Relaxed surfaces of Co5Si (Pmmn)

Miller indices refer to the conventional cell with roughly a = 3.5 Å, b = 7.4 Å, c = 4.9 Å. A slab's termination, or an adsorbate's site, needn't be the most stable one. Unless it was free, the lattice is the bulk crystal's, which may come from another functional.

A (102) slab (50 Co and 10 Si atoms, net moment 70.6 μB), relaxed in RPBE:
60
Lattice="7.4648 0 0 0 8.6912 0 0 0 22.2262" pbc="T T F"
Co 0.632 1.06 7.05
Co 3.101 1.06 7.05
Si 5.599 1.059 7.015
Co 1.866 3.218 7.048
Si 1.866 7.585 7.034
Co 4.364 7.605 7.04
Co 6.833 7.605 7.04
Co 4.353 3.244 7.072
Co 6.844 3.244 7.072
Co 0.627 5.425 7.06
Co 3.106 5.425 7.06
Co 5.599 5.427 7.082
Si 1.866 1.798 9.044
Co 0.631 3.992 9.026
Co 3.102 3.992 9.026
Co 4.337 6.168 9.044
Co 6.86 6.168 9.044
Co 4.362 1.789 9.073
Co 6.836 1.789 9.073
Si 5.599 3.959 9.097
Co 1.866 6.149 9.078
Co 0.607 8.317 9.102
Co 3.126 8.317 9.102
Co 5.599 8.318 9.051
Co 1.866 0.37 11.121
Co 4.345 0.37 11.126
Co 6.852 0.37 11.126
Co 0.613 2.542 11.1
Co 3.12 2.542 11.1
Co 5.599 2.542 11.105
Si 1.866 4.723 11.109
Co 4.362 4.716 11.098
Co 6.835 4.716 11.098
Co 0.63 6.888 11.128
Co 3.102 6.888 11.128
Si 5.599 6.88 11.117
Co 4.339 3.287 13.124
Co 6.858 3.287 13.124
Co 5.599 5.454 13.148
Si 1.866 7.644 13.129
Co 0.629 1.123 13.153
Co 3.103 1.123 13.153
Si 5.599 1.114 13.182
Co 1.866 3.285 13.175
Co 0.605 5.435 13.182
Co 3.127 5.435 13.182
Co 4.363 7.611 13.2
Co 6.834 7.611 13.2
Co 1.866 6.176 15.145
Si 1.866 1.853 15.211
Co 4.364 1.852 15.176
Co 6.833 1.852 15.176
Co 0.631 3.998 15.187
Co 3.101 3.998 15.187
Si 5.599 4.019 15.192
Co 4.359 6.178 15.167
Co 6.838 6.178 15.167
Co 0.62 8.36 15.154
Co 3.112 8.36 15.154
Co 5.599 8.386 15.178

A (102) slab with O added as an adsorbate (50 Co, 1 O and 10 Si atoms, net moment 70.5 μB), relaxed in RPBE with the first 36 atoms held:
61
Lattice="7.4648 0 0 0 8.6912 0 0 0 22.2262" pbc="T T F"
Co 0.632 1.06 5.8
Co 3.101 1.06 5.8
Si 5.599 1.059 5.765
Co 1.866 3.218 5.798
Co 4.353 3.244 5.822
Co 6.844 3.244 5.822
Co 0.627 5.425 5.81
Co 3.106 5.425 5.81
Co 5.599 5.427 5.832
Si 1.866 7.585 5.784
Co 4.364 7.605 5.79
Co 6.833 7.605 5.79
Si 1.866 1.798 7.794
Co 4.362 1.789 7.823
Co 6.836 1.789 7.823
Co 0.631 3.992 7.776
Co 3.102 3.992 7.776
Si 5.599 3.959 7.847
Co 1.866 6.149 7.828
Co 4.337 6.168 7.794
Co 6.86 6.168 7.794
Co 5.599 8.318 7.801
Co 0.607 8.317 7.852
Co 3.126 8.317 7.852
Co 0.613 2.542 9.85
Co 3.12 2.542 9.85
Co 4.362 4.716 9.848
Co 6.835 4.716 9.848
Co 1.866 0.37 9.871
Co 4.345 0.37 9.876
Co 6.852 0.37 9.876
Co 5.599 2.542 9.855
Si 1.866 4.723 9.859
Co 0.63 6.888 9.878
Co 3.102 6.888 9.878
Si 5.599 6.88 9.867
Co 0.628 1.108 11.91
Co 3.105 1.108 11.91
Si 5.599 1.11 11.918
Co 1.867 3.297 11.904
Co 4.34 3.293 11.862
Co 6.858 3.293 11.862
Co 0.614 5.446 11.937
Co 3.119 5.446 11.937
Co 5.599 5.468 11.889
Si 1.867 7.649 11.907
Co 4.349 7.625 11.969
Co 6.849 7.625 11.969
Co 4.369 1.844 13.906
Co 6.83 1.844 13.906
Si 1.867 1.89 13.901
Co 0.625 3.994 13.919
Co 3.109 3.993 13.919
Si 5.599 3.993 13.932
Co 4.397 6.148 13.909
Co 6.802 6.149 13.909
Co 5.599 8.383 13.919
Co 1.867 6.123 13.965
Co 0.613 8.388 14.003
Co 3.122 8.388 14.003
O 1.867 7.537 15.135

A (102) slab with Cl added as an adsorbate (1 Cl, 50 Co and 10 Si atoms, net moment 70.5 μB), relaxed in RPBE with the first 36 atoms held:
61
Lattice="7.4648 0 0 0 8.6912 0 0 0 22.2262" pbc="T T F"
Co 0.632 1.06 5.8
Co 3.101 1.06 5.8
Si 5.599 1.059 5.765
Co 1.866 3.218 5.798
Co 4.353 3.244 5.822
Co 6.844 3.244 5.822
Co 0.627 5.425 5.81
Co 3.106 5.425 5.81
Co 5.599 5.427 5.832
Si 1.866 7.585 5.784
Co 4.364 7.605 5.79
Co 6.833 7.605 5.79
Si 1.866 1.798 7.794
Co 4.362 1.789 7.823
Co 6.836 1.789 7.823
Co 0.631 3.992 7.776
Co 3.102 3.992 7.776
Si 5.599 3.959 7.847
Co 1.866 6.149 7.828
Co 4.337 6.168 7.794
Co 6.86 6.168 7.794
Co 5.599 8.318 7.801
Co 0.607 8.317 7.852
Co 3.126 8.317 7.852
Co 0.613 2.542 9.85
Co 3.12 2.542 9.85
Co 4.362 4.716 9.848
Co 6.835 4.716 9.848
Co 1.866 0.37 9.871
Co 4.345 0.37 9.876
Co 6.852 0.37 9.876
Co 5.599 2.542 9.855
Si 1.866 4.723 9.859
Co 0.63 6.888 9.878
Co 3.102 6.888 9.878
Si 5.599 6.88 9.867
Co 0.63 1.123 11.898
Co 3.102 1.101 11.915
Si 5.597 1.119 11.912
Co 1.87 3.292 11.915
Co 4.338 3.287 11.865
Co 6.863 3.291 11.861
Co 0.615 5.442 11.928
Co 5.591 5.46 11.894
Si 1.884 7.631 11.92
Co 6.842 7.612 11.93
Co 3.132 5.441 11.963
Co 4.362 7.612 11.97
Co 4.388 1.847 13.912
Si 1.873 1.853 13.935
Co 6.847 1.865 13.917
Co 3.114 3.949 13.921
Co 0.637 3.987 13.92
Si 5.613 4.02 13.91
Co 6.85 6.187 13.898
Co 0.617 8.375 13.885
Co 5.638 8.406 13.893
Co 1.853 6.138 13.958
Co 4.402 6.17 13.97
Co 3.13 8.389 13.963
Cl 3.082 6.912 15.789

A (102) slab with Cl added as an adsorbate (1 Cl, 50 Co and 10 Si atoms, net moment 70.7 μB), relaxed in RPBE with the first 36 atoms held:
61
Lattice="7.4648 0 0 0 8.6912 0 0 0 22.2262" pbc="T T F"
Co 0.632 1.06 5.8
Co 3.101 1.06 5.8
Si 5.599 1.059 5.765
Co 1.866 3.218 5.798
Co 4.353 3.244 5.822
Co 6.844 3.244 5.822
Co 0.627 5.425 5.81
Co 3.106 5.425 5.81
Co 5.599 5.427 5.832
Si 1.866 7.585 5.784
Co 4.364 7.605 5.79
Co 6.833 7.605 5.79
Si 1.866 1.798 7.794
Co 4.362 1.789 7.823
Co 6.836 1.789 7.823
Co 0.631 3.992 7.776
Co 3.102 3.992 7.776
Si 5.599 3.959 7.847
Co 1.866 6.149 7.828
Co 4.337 6.168 7.794
Co 6.86 6.168 7.794
Co 5.599 8.318 7.801
Co 0.607 8.317 7.852
Co 3.126 8.317 7.852
Co 0.613 2.542 9.85
Co 3.12 2.542 9.85
Co 4.362 4.716 9.848
Co 6.835 4.716 9.848
Co 1.866 0.37 9.871
Co 4.345 0.37 9.876
Co 6.852 0.37 9.876
Co 5.599 2.542 9.855
Si 1.866 4.723 9.859
Co 0.63 6.888 9.878
Co 3.102 6.888 9.878
Si 5.599 6.88 9.867
Co 0.629 1.107 11.913
Co 3.103 1.107 11.913
Si 5.599 1.116 11.917
Co 1.866 3.297 11.907
Co 4.339 3.291 11.862
Co 6.859 3.291 11.862
Co 0.612 5.443 11.935
Co 3.121 5.443 11.935
Co 5.599 5.468 11.886
Si 1.866 7.64 11.936
Co 4.349 7.623 11.959
Co 6.848 7.623 11.959
Co 4.37 1.849 13.916
Co 6.828 1.849 13.916
Si 1.866 1.89 13.906
Co 0.619 3.988 13.918
Co 3.113 3.988 13.918
Si 5.599 4.006 13.924
Co 1.866 6.118 13.943
Co 4.382 6.161 13.903
Co 6.815 6.161 13.903
Co 5.599 8.383 13.917
Co 0.592 8.397 13.984
Co 3.14 8.397 13.984
Cl 1.866 7.512 15.793

A (102) slab with Cl added as an adsorbate (1 Cl, 50 Co and 10 Si atoms, net moment 70.9 μB), relaxed in RPBE with the first 36 atoms held:
61
Lattice="7.4648 0 0 0 8.6912 0 0 0 22.2262" pbc="T T F"
Co 0.632 1.06 5.8
Co 3.101 1.06 5.8
Si 5.599 1.059 5.765
Co 1.866 3.218 5.798
Co 4.353 3.244 5.822
Co 6.844 3.244 5.822
Co 0.627 5.425 5.81
Co 3.106 5.425 5.81
Co 5.599 5.427 5.832
Si 1.866 7.585 5.784
Co 4.364 7.605 5.79
Co 6.833 7.605 5.79
Si 1.866 1.798 7.794
Co 4.362 1.789 7.823
Co 6.836 1.789 7.823
Co 0.631 3.992 7.776
Co 3.102 3.992 7.776
Si 5.599 3.959 7.847
Co 1.866 6.149 7.828
Co 4.337 6.168 7.794
Co 6.86 6.168 7.794
Co 5.599 8.318 7.801
Co 0.607 8.317 7.852
Co 3.126 8.317 7.852
Co 0.613 2.542 9.85
Co 3.12 2.542 9.85
Co 4.362 4.716 9.848
Co 6.835 4.716 9.848
Co 1.866 0.37 9.871
Co 4.345 0.37 9.876
Co 6.852 0.37 9.876
Co 5.599 2.542 9.855
Si 1.866 4.723 9.859
Co 0.63 6.888 9.878
Co 3.102 6.888 9.878
Si 5.599 6.88 9.867
Co 0.622 1.129 11.89
Co 3.101 1.109 11.917
Si 5.59 1.098 11.943
Co 1.866 3.29 11.912
Co 4.335 3.282 11.866
Co 6.855 3.284 11.863
Co 0.6 5.439 11.922
Co 3.135 5.439 11.938
Co 5.589 5.46 11.9
Si 1.881 7.648 11.874
Co 4.365 7.617 11.993
Co 6.825 7.62 11.951
Si 1.877 1.863 13.938
Co 4.381 1.895 13.917
Co 6.852 1.861 13.912
Co 0.641 3.992 13.924
Co 3.105 3.995 13.925
Si 5.616 4.024 13.921
Co 1.85 6.162 13.879
Co 6.867 6.168 13.901
Co 0.634 8.372 13.873
Co 4.369 6.144 13.966
Co 3.076 8.367 13.971
Co 5.641 8.41 14.002
Cl 4.348 7.655 15.808
